Relaxed structures from a DFT study of one K atom on free-standing monolayer 1H-MoSe2 with one Mo vacancy

They can include metastable forms and reference structures, such as a clean host or a free molecule. Learned potentials proposed many of the starting structures, and made any amorphous part.

A slab (KMo26Se54, net moment 1 μB), relaxed in r2SCAN+rVV10:
81
Lattice="14.8664 8.5831 0 -14.8664 8.5831 0 0 0 17" pbc="T T F"
Se -8.243 4.76 5.61
Se -4.94 4.76 5.627
Se 4.939 4.762 5.627
Se 8.24 4.758 5.61
Se -9.929 7.621 5.608
Se -6.618 7.621 5.615
Se -3.312 7.637 5.62
Se -0.001 7.641 5.63
Se 3.31 7.638 5.619
Se 6.615 7.622 5.614
Se 9.923 7.618 5.606
Se -8.295 10.489 5.622
Se -4.982 10.479 5.606
Se -1.663 10.481 5.607
Se 1.661 10.482 5.607
Se 4.979 10.482 5.606
Se 8.295 10.49 5.621
Se -3.345 13.311 5.578
Se -0.001 13.326 5.588
Se 3.34 13.316 5.579
Se -1.637 16.144 5.612
Se 1.624 16.155 5.619
Se -3.233 1.9 5.666
Se 3.236 1.904 5.665
Se -1.647 4.796 5.664
Se 1.646 4.795 5.664
Se 0 1.826 5.898
Mo -1.696 14.233 7.233
Mo 1.69 14.238 7.235
Mo -4.929 2.858 7.294
Mo 4.93 2.86 7.295
Mo -6.603 5.714 7.276
Mo 6.602 5.715 7.275
Mo -3.32 5.753 7.294
Mo 0 5.77 7.32
Mo 3.319 5.755 7.294
Mo -11.57 8.56 7.279
Mo -8.273 8.574 7.27
Mo -4.972 8.586 7.273
Mo -1.66 8.595 7.28
Mo 1.658 8.596 7.279
Mo 4.969 8.588 7.272
Mo 8.271 8.575 7.269
Mo 11.567 8.55 7.277
Mo -6.626 11.436 7.27
Mo -3.327 11.429 7.263
Mo -0.001 11.431 7.258
Mo 3.324 11.432 7.263
Mo 6.624 11.437 7.27
Mo -4.962 14.288 7.261
Mo 4.958 14.29 7.262
Mo -1.621 2.937 7.369
Mo 1.63 2.937 7.371
Se -1.591 16.195 8.816
Se 1.581 16.201 8.817
Se -4.958 4.769 8.948
Se 4.958 4.771 8.948
Se -9.92 7.607 8.925
Se -6.621 7.625 8.929
Se 6.619 7.626 8.929
Se 9.914 7.605 8.924
Se -3.321 7.66 8.943
Se 3.319 7.662 8.943
Se -8.273 10.48 8.932
Se -4.975 10.488 8.929
Se -1.66 10.502 8.926
Se 1.658 10.503 8.926
Se 4.973 10.49 8.929
Se 8.273 10.481 8.932
Se -6.614 13.342 8.926
Se -3.324 13.332 8.927
Se -0.002 13.347 8.895
Se 3.319 13.335 8.928
Se 6.61 13.343 8.926
Se -1.674 4.862 8.988
Se 1.675 4.863 8.988
Se -0.001 7.68 8.954
Se -11.581 10.459 8.959
Se 11.587 10.455 8.954
Se 0.002 2.153 9.145
K -0.007 0.002 11.422

A slab (KMo26Se54, net moment 1 μB), relaxed in r2SCAN+rVV10:
81
Lattice="14.8664 8.5831 0 -14.8664 8.5831 0 0 0 17" pbc="T T F"
Se -1.856 16.082 5.514
Se -3.371 13.276 5.649
Se -3.247 1.891 5.697
Se 4.929 4.732 5.737
Se -4.941 4.752 5.706
Se -1.637 4.771 5.74
Se -6.61 7.604 5.715
Se -3.298 7.619 5.707
Se 0.006 7.619 5.718
Se 3.293 7.618 5.717
Se 6.577 7.602 5.699
Se 9.828 7.59 5.653
Se -8.292 10.466 5.736
Se -4.983 10.455 5.696
Se -1.643 10.482 5.692
Se 1.657 10.487 5.704
Se 4.964 10.477 5.707
Se 8.27 10.481 5.695
Se -6.655 13.311 5.689
Se 3.332 13.335 5.731
Se 6.616 13.339 5.716
Se 0.026 13.385 5.689
Se 1.649 4.733 5.773
Se -9.929 7.624 5.767
Se -11.606 10.453 5.818
Se 0.001 1.774 5.944
Se 1.57 16.246 5.914
Mo 11.518 8.513 7.272
Mo 8.231 8.565 7.345
Mo -3.322 11.407 7.342
Mo 0.002 11.455 7.347
Mo -4.993 14.269 7.32
Mo -1.727 14.282 7.264
Mo -1.604 2.882 7.408
Mo -6.592 5.695 7.373
Mo -3.309 5.722 7.374
Mo 0.001 5.736 7.405
Mo 3.308 5.733 7.395
Mo 6.593 5.701 7.369
Mo -8.235 8.559 7.392
Mo -4.955 8.563 7.365
Mo -1.647 8.584 7.364
Mo 1.648 8.588 7.374
Mo 4.951 8.572 7.367
Mo -9.919 11.427 7.425
Mo -6.62 11.422 7.368
Mo 3.315 11.418 7.372
Mo 6.623 11.426 7.364
Mo 9.935 11.42 7.353
Mo 1.711 14.313 7.39
Mo 4.98 14.278 7.4
Mo 1.662 2.879 7.502
Mo -11.527 8.563 7.496
Se -1.601 16.227 8.781
Se -4.94 4.732 9.027
Se -6.581 7.598 9.037
Se -3.299 7.632 9.026
Se 3.302 7.648 9.039
Se 6.603 7.615 9.021
Se 9.894 7.596 8.971
Se -0.005 7.654 9.041
Se 11.596 10.414 8.983
Se -4.957 10.473 9.019
Se -1.65 10.502 9.008
Se 1.639 10.503 9.025
Se 4.972 10.473 9.026
Se 8.28 10.466 9.011
Se -6.612 13.334 9.016
Se -3.327 13.332 8.969
Se 3.332 13.309 9.047
Se 6.637 13.315 9.039
Se -0.036 13.402 8.971
Se -1.664 4.797 9.053
Se 1.664 4.835 9.086
Se 4.959 4.774 9.055
Se -9.835 7.585 9.08
Se -11.541 10.486 9.13
Se -8.24 10.469 9.052
Se 0.004 2.081 9.213
Se 1.804 16.119 9.184
K -0.134 17.063 11.486

A slab (KMo26Se54, net moment 1 μB), relaxed in r2SCAN+rVV10:
81
Lattice="14.8664 8.5831 0 -14.8664 8.5831 0 0 0 17" pbc="T T F"
Se -1.638 4.748 5.593
Se -8.235 4.762 5.587
Se -4.939 4.768 5.592
Se 1.637 4.753 5.59
Se 4.938 4.771 5.59
Se 8.233 4.763 5.59
Se -9.846 7.621 5.579
Se -6.577 7.624 5.584
Se -3.284 7.63 5.593
Se -0.002 7.631 5.598
Se 3.282 7.632 5.592
Se 6.575 7.625 5.585
Se 9.847 7.621 5.588
Se -13.131 7.651 5.627
Se 13.141 7.652 5.649
Se -11.555 10.489 5.594
Se -8.252 10.492 5.589
Se -4.955 10.487 5.591
Se -1.642 10.516 5.594
Se 1.638 10.517 5.594
Se 4.952 10.488 5.591
Se 8.252 10.49 5.591
Se 11.555 10.483 5.6
Se -3.347 13.344 5.593
Se 3.343 13.346 5.588
Se -0.004 13.45 5.624
Se 0.003 1.774 5.697
Mo -9.873 5.717 7.25
Mo -6.588 5.721 7.249
Mo 6.585 5.722 7.249
Mo -8.214 8.58 7.248
Mo -4.939 8.579 7.249
Mo 4.936 8.58 7.249
Mo -6.611 11.443 7.249
Mo 6.608 11.443 7.249
Mo 1.743 14.358 7.243
Mo -4.962 2.864 7.254
Mo -1.67 2.858 7.264
Mo 1.671 2.863 7.26
Mo 4.962 2.866 7.25
Mo -3.288 5.721 7.253
Mo 0 5.713 7.256
Mo 3.286 5.723 7.252
Mo 9.869 5.715 7.255
Mo -11.461 8.585 7.251
Mo -1.645 8.599 7.252
Mo 1.642 8.599 7.252
Mo 8.211 8.58 7.251
Mo 11.461 8.583 7.263
Mo -3.313 11.44 7.252
Mo 3.308 11.443 7.25
Mo -0.002 11.484 7.253
Mo -1.75 14.356 7.251
Se 0.003 1.802 8.849
Se -8.234 4.762 8.909
Se -4.943 4.772 8.91
Se -1.641 4.759 8.921
Se 1.641 4.76 8.921
Se 4.94 4.771 8.909
Se 8.229 4.76 8.911
Se -9.841 7.619 8.917
Se -6.578 7.624 8.912
Se -3.287 7.632 8.909
Se -0.001 7.634 8.907
Se 3.284 7.633 8.908
Se 6.573 7.624 8.913
Se 9.833 7.618 8.923
Se 13.098 7.643 8.912
Se -13.117 7.656 8.886
Se -11.544 10.491 8.911
Se -8.251 10.49 8.908
Se -4.958 10.485 8.908
Se -1.645 10.513 8.909
Se 1.642 10.514 8.908
Se 4.953 10.488 8.907
Se 8.247 10.491 8.91
Se 11.544 10.491 8.918
Se -3.35 13.341 8.913
Se 3.344 13.348 8.907
Se 0 13.443 8.868
K 0.003 15.63 11.421

A slab (KMo26Se54, net moment 1 μB), relaxed in r2SCAN+rVV10:
81
Lattice="14.8664 8.5831 0 -14.8664 8.5831 0 0 0 17" pbc="T T F"
Se -3.217 1.859 5.643
Se 3.295 1.921 5.607
Se -4.937 4.744 5.603
Se -8.255 4.765 5.602
Se -1.64 4.802 5.607
Se 1.67 4.824 5.6
Se 4.956 4.773 5.601
Se -9.93 7.626 5.594
Se -6.615 7.612 5.599
Se -3.308 7.63 5.6
Se 6.606 7.631 5.598
Se 9.892 7.602 5.602
Se 0.004 7.651 5.6
Se 3.312 7.655 5.594
Se -8.269 10.479 5.6
Se -4.976 10.469 5.594
Se -1.657 10.484 5.599
Se 1.658 10.501 5.599
Se 4.969 10.503 5.597
Se 8.292 10.487 5.603
Se -6.626 13.335 5.598
Se -3.346 13.302 5.592
Se -0.013 13.344 5.599
Se 3.301 13.363 5.59
Se -1.669 16.134 5.648
Se 0.05 1.95 5.673
Se 1.549 16.264 5.684
Mo -4.917 2.84 7.266
Mo -1.571 2.918 7.277
Mo 1.693 2.945 7.275
Mo 4.958 2.864 7.263
Mo -6.598 5.707 7.258
Mo -3.306 5.732 7.262
Mo 6.603 5.72 7.258
Mo 0.01 5.76 7.267
Mo 3.322 5.762 7.261
Mo 11.558 8.487 7.272
Mo -11.552 8.6 7.262
Mo -8.267 8.57 7.258
Mo -4.968 8.572 7.257
Mo -1.654 8.587 7.259
Mo 1.66 8.6 7.258
Mo 4.961 8.598 7.256
Mo 8.254 8.579 7.259
Mo -6.62 11.428 7.258
Mo -3.33 11.409 7.259
Mo -0.001 11.437 7.259
Mo 6.626 11.441 7.257
Mo 3.313 11.454 7.256
Mo -1.703 14.222 7.26
Mo -4.98 14.277 7.262
Mo 1.646 14.279 7.258
Mo 4.948 14.308 7.257
Se 1.558 16.26 8.828
Se -3.23 1.863 8.9
Se 3.307 1.918 8.924
Se 0.047 2.024 8.943
Se -8.256 4.765 8.911
Se -4.942 4.75 8.919
Se -1.646 4.82 8.928
Se 1.676 4.839 8.934
Se 4.959 4.776 8.919
Se -9.923 7.623 8.922
Se -6.614 7.613 8.915
Se -3.311 7.635 8.917
Se 6.603 7.632 8.915
Se 9.876 7.597 8.922
Se 0.005 7.659 8.922
Se 3.314 7.659 8.921
Se -8.264 10.477 8.917
Se -4.977 10.468 8.921
Se -1.657 10.484 8.918
Se 1.661 10.501 8.916
Se 4.968 10.502 8.914
Se 8.283 10.486 8.917
Se -6.628 13.333 8.919
Se -3.348 13.299 8.928
Se -0.01 13.34 8.916
Se 3.303 13.36 8.922
Se -1.704 16.123 8.912
K -0.091 0.054 11.41

A slab (KMo26Se54, net moment 1 μB), relaxed in r2SCAN+rVV10:
81
Lattice="14.8664 8.5831 0 -14.8664 8.5831 0 0 0 17" pbc="T T F"
Se -0.001 2.246 6.767
Se -8.192 4.731 6.816
Se -4.919 4.747 6.821
Se 8.185 4.726 6.815
Se 4.922 4.755 6.823
Se -1.668 4.909 6.812
Se 1.67 4.896 6.819
Se 12.876 7.434 6.751
Se -12.918 7.458 6.766
Se -9.791 7.582 6.818
Se -6.568 7.599 6.815
Se 6.564 7.605 6.816
Se 9.767 7.569 6.81
Se -3.298 7.676 6.816
Se 0.001 7.706 6.817
Se 3.296 7.68 6.815
Se -8.288 10.469 6.823
Se -4.998 10.466 6.816
Se -1.645 10.531 6.824
Se 1.65 10.534 6.822
Se 4.998 10.473 6.816
Se 8.297 10.476 6.824
Se -3.429 13.257 6.81
Se 3.419 13.267 6.811
Se 3.259 1.881 6.862
Se 11.638 10.438 6.876
Se -0.008 13.447 6.876
Mo -4.916 2.845 8.486
Mo 4.932 2.849 8.487
Mo 1.66 3.025 8.494
Mo -1.617 3.05 8.491
Mo -9.821 5.669 8.486
Mo -6.561 5.695 8.483
Mo 6.563 5.7 8.483
Mo 9.811 5.665 8.485
Mo -3.313 5.784 8.484
Mo -0.001 5.826 8.486
Mo 3.314 5.792 8.484
Mo -11.415 8.509 8.493
Mo 11.39 8.466 8.492
Mo -8.194 8.558 8.484
Mo -4.955 8.579 8.482
Mo -1.652 8.634 8.483
Mo 1.651 8.638 8.483
Mo 4.952 8.586 8.482
Mo 8.195 8.563 8.483
Mo -6.649 11.417 8.483
Mo -3.353 11.4 8.483
Mo 3.352 11.406 8.484
Mo 6.65 11.419 8.483
Mo 0.004 11.488 8.486
Mo -1.844 14.217 8.491
Mo 1.837 14.241 8.491
K -0.023 17.15 8.532
Se 3.264 1.884 10.122
Se -4.92 4.75 10.147
Se 4.923 4.759 10.147
Se 6.562 7.606 10.149
Se -3.299 7.677 10.149
Se 11.634 10.44 10.105
Se -8.284 10.469 10.146
Se -4.999 10.464 10.149
Se -1.647 10.53 10.145
Se 1.652 10.532 10.147
Se 4.998 10.471 10.149
Se 8.294 10.476 10.145
Se -0.008 13.443 10.103
Se -0.001 2.276 10.235
Se -8.19 4.73 10.152
Se 8.184 4.725 10.153
Se -1.67 4.917 10.162
Se 1.673 4.905 10.156
Se -12.892 7.443 10.236
Se 12.851 7.42 10.249
Se -9.781 7.579 10.156
Se -6.566 7.599 10.151
Se 9.758 7.567 10.162
Se 0.001 7.709 10.152
Se 3.297 7.681 10.151
Se -3.435 13.251 10.162
Se 3.425 13.261 10.162
